Relaxed structures: P42/mnm GeO2(101) on R-3 MgTiO3(0001)

2 cells of GeO2(101) on 2 of MgTiO3(0001), with [10-1] along [1-210]; the film is strained by −0.7% and −4.0% in the plane and +1.6% along its normal. The learned potential PET-MAD placed the film on the substrate, for up to three pairs of terminations. DFT then relaxed up to 6 Å on each side of the interface, with the rest of the substrate held and the rest of the film rigid, and the same atoms of each slab alone.

The interface (32 Ge, 16 Mg, 112 O and 16 Ti atoms), relaxed in r2SCAN+rVV10:
176
Lattice="5.0446 0 0 0 8.7375 0 0 0 51.2" pbc="T T F"
Mg 2.519 4.367 6.787
Mg 5.042 8.736 6.787
O 1.862 0.048 7.117
O 4.069 1.589 7.116
O 1.63 2.729 7.119
O 4.384 4.417 7.117
O 1.547 5.957 7.116
O 4.152 7.098 7.119
Ti 5.041 2.912 7.941
Ti 2.519 7.28 7.941
Ti 2.519 1.456 8.45
Ti 5.042 5.825 8.45
O 0.848 1.59 9.315
O 3.476 2.838 9.314
O 0.72 4.308 9.313
O 3.37 5.959 9.315
O 0.954 7.207 9.314
O 3.242 8.677 9.313
Mg 0 0.001 10.265
Mg 2.522 4.369 10.265
Mg 0 2.913 10.807
Mg 2.522 7.282 10.807
O 1.538 0.084 11.731
O 4.203 1.29 11.731
O 1.826 2.995 11.731
O 4.061 4.453 11.731
O 1.681 5.659 11.731
O 4.348 7.363 11.731
Ti 2.522 1.456 12.533
Ti 0 5.825 12.533
Ti 0 0 13.147
Ti 2.522 4.369 13.147
O 3.364 0.166 13.949
O 0.984 1.372 13.949
O 3.219 2.83 13.949
O 0.842 4.535 13.949
O 3.506 5.741 13.949
O 0.697 7.199 13.949
Mg 0 2.913 14.845
Mg 2.522 7.281 14.845
Mg 2.522 1.456 15.437
Mg 0 5.825 15.437
O 4.348 1.538 16.332
O 1.538 2.996 16.332
O 4.203 4.203 16.332
O 1.826 5.907 16.332
O 4.061 7.365 16.332
O 1.681 8.572 16.332
Ti 0 0 17.135
Ti 2.522 4.369 17.135
Ti 0 2.913 17.748
Ti 2.522 7.281 17.748
O 0.697 1.374 18.55
O 3.364 3.078 18.55
O 0.984 4.285 18.55
O 3.219 5.743 18.55
O 0.842 7.447 18.55
O 3.506 8.654 18.55
Mg 2.521 1.46 19.448
Mg 5.038 5.821 19.484
Mg 2.51 4.385 20.034
Mg 5.034 8.724 20.033
O 4.098 1.54 20.949
O 1.684 2.762 20.949
O 1.784 0.046 20.985
O 4.302 4.432 20.987
O 1.532 5.925 20.999
O 4.162 7.117 21
Ti 0.015 2.927 21.834
Ti 2.508 7.283 21.894
Ti 2.544 1.449 22.296
Ti 5.022 5.838 22.383
O 0.691 4.32 23.098
O 3.215 8.685 23.103
O 0.957 1.699 23.204
O 3.554 2.714 23.2
O 3.379 5.964 23.254
O 0.917 7.171 23.267
Mg 0.006 0.1 23.591
Mg 2.529 4.273 23.585
O 4.734 0.299 25.611
O 2.21 4.115 25.607
O 4.725 4.723 25.635
O 2.205 8.443 25.638
Ge 3.256 0.941 26.398
Ge 0.728 3.475 26.386
Ge 3.294 5.353 26.432
Ge 0.778 7.807 26.436
O 1.752 1.953 27.033
O 4.274 2.467 27.027
O 1.762 6.292 27.063
O 4.285 6.865 27.064
O 3.188 0.31 28.133
O 0.663 4.11 28.124
O 3.18 4.66 28.133
O 0.66 8.495 28.138
Ge 1.679 1.154 28.797
Ge 4.202 3.267 28.796
Ge 1.678 5.501 28.814
Ge 4.201 7.651 28.814
O 0.186 1.936 29.541
O 2.712 2.482 29.541
O 0.191 6.306 29.545
O 2.712 6.848 29.545
O 1.636 0.309 30.518
O 4.158 4.11 30.518
O 1.636 4.674 30.521
O 4.158 8.482 30.522
Ge 0.143 1.117 31.252
Ge 2.666 3.301 31.251
Ge 0.143 5.485 31.252
Ge 2.666 7.67 31.251
O 3.716 1.946 31.992
O 1.196 2.474 31.99
O 3.716 6.314 31.992
O 1.196 6.842 31.99
O 0.105 0.286 32.956
O 2.626 4.128 32.957
O 0.105 4.655 32.956
O 2.626 8.497 32.957
Ge 3.678 1.117 33.698
Ge 1.157 3.301 33.697
Ge 3.678 5.485 33.698
Ge 1.157 7.67 33.697
O 2.206 1.946 34.438
O 4.731 2.474 34.436
O 2.206 6.314 34.438
O 4.731 6.842 34.436
O 3.64 0.286 35.403
O 1.116 4.128 35.404
O 3.64 4.655 35.403
O 1.116 8.497 35.404
Ge 2.168 1.117 36.145
Ge 4.691 3.301 36.144
Ge 2.168 5.485 36.145
Ge 4.691 7.67 36.144
O 0.696 1.946 36.885
O 3.221 2.474 36.883
O 0.696 6.314 36.885
O 3.221 6.842 36.883
O 2.131 0.286 37.849
O 4.651 4.128 37.85
O 2.131 4.655 37.849
O 4.651 8.497 37.85
Ge 0.659 1.117 38.591
Ge 3.182 3.301 38.59
Ge 0.659 5.485 38.591
Ge 3.182 7.67 38.59
O 4.212 1.922 39.321
O 1.69 2.494 39.321
O 4.212 6.291 39.321
O 1.69 6.862 39.321
O 0.614 0.293 40.295
O 3.138 4.121 40.294
O 0.614 4.662 40.295
O 3.138 8.49 40.294
Ge 4.173 1.079 41.037
Ge 1.652 3.336 41.037
Ge 4.173 5.448 41.037
Ge 1.652 7.704 41.037
O 2.673 1.939 41.7
O 0.15 2.475 41.7
O 2.673 6.308 41.7
O 0.15 6.844 41.7
O 4.096 0.308 42.793
O 1.573 4.108 42.793
O 4.096 4.677 42.793
O 1.573 8.477 42.793
Ge 2.619 1.322 43.426
Ge 0.097 3.09 43.425
Ge 2.619 5.69 43.426
Ge 0.097 7.459 43.425
O 1.168 1.876 44.26
O 3.689 2.538 44.26
O 1.168 6.245 44.26
O 3.689 6.907 44.26

The strained slab of P42/mnm GeO2(101) alone (32 Ge and 64 O atoms), relaxed in r2SCAN+rVV10:
96
Lattice="5.0446 0 0 0 8.7375 0 0 0 32" pbc="T T F"
O 4.647 0.352 6.669
O 2.125 4.064 6.67
O 4.648 4.72 6.67
O 2.126 8.433 6.67
Ge 3.192 0.913 7.495
Ge 0.67 3.503 7.495
Ge 3.192 5.282 7.495
Ge 0.669 7.872 7.495
O 1.704 1.925 8.125
O 4.226 2.491 8.124
O 1.705 6.296 8.124
O 4.227 6.858 8.124
O 3.132 0.292 9.217
O 0.61 4.125 9.217
O 3.131 4.659 9.217
O 0.609 8.494 9.216
Ge 1.63 1.15 9.884
Ge 4.153 3.266 9.884
Ge 1.631 5.519 9.884
Ge 4.153 7.635 9.883
O 0.141 1.936 10.623
O 2.665 2.478 10.623
O 0.142 6.306 10.623
O 2.665 6.848 10.623
O 1.59 0.306 11.598
O 4.112 4.11 11.598
O 1.59 4.675 11.598
O 4.112 8.479 11.597
Ge 0.099 1.116 12.331
Ge 2.622 3.3 12.331
Ge 0.099 5.485 12.331
Ge 2.622 7.669 12.331
O 3.671 1.945 13.071
O 1.151 2.473 13.07
O 3.671 6.314 13.071
O 1.151 6.842 13.07
O 0.061 0.286 14.036
O 2.581 4.128 14.037
O 0.061 4.654 14.036
O 2.581 8.496 14.037
Ge 3.634 1.116 14.778
Ge 1.112 3.3 14.777
Ge 3.634 5.485 14.778
Ge 1.112 7.669 14.777
O 2.161 1.945 15.518
O 4.686 2.473 15.516
O 2.161 6.314 15.518
O 4.686 6.842 15.516
O 3.596 0.286 16.483
O 1.071 4.128 16.483
O 3.596 4.654 16.483
O 1.071 8.496 16.483
Ge 2.124 1.116 17.224
Ge 4.647 3.3 17.223
Ge 2.124 5.485 17.224
Ge 4.647 7.669 17.223
O 0.652 1.945 17.964
O 3.176 2.473 17.962
O 0.652 6.314 17.964
O 3.176 6.842 17.962
O 2.086 0.286 18.929
O 4.606 4.128 18.93
O 2.086 4.654 18.929
O 4.606 8.496 18.93
Ge 0.614 1.116 19.67
Ge 3.137 3.3 19.67
Ge 0.614 5.485 19.67
Ge 3.137 7.669 19.67
O 4.167 1.922 20.401
O 1.646 2.493 20.4
O 4.167 6.29 20.401
O 1.646 6.862 20.4
O 0.569 0.293 21.374
O 3.093 4.12 21.374
O 0.569 4.662 21.374
O 3.093 8.489 21.374
Ge 4.128 1.078 22.116
Ge 1.607 3.335 22.117
Ge 4.128 5.447 22.116
Ge 1.607 7.704 22.117
O 2.629 1.938 22.779
O 0.106 2.474 22.779
O 2.629 6.307 22.779
O 0.106 6.843 22.779
O 4.051 0.307 23.873
O 1.529 4.107 23.872
O 4.051 4.676 23.873
O 1.529 8.476 23.872
Ge 2.574 1.321 24.506
Ge 0.052 3.09 24.505
Ge 2.574 5.69 24.506
Ge 0.052 7.458 24.505
O 1.124 1.875 25.34
O 3.645 2.538 25.34
O 1.124 6.244 25.34
O 3.645 6.906 25.34
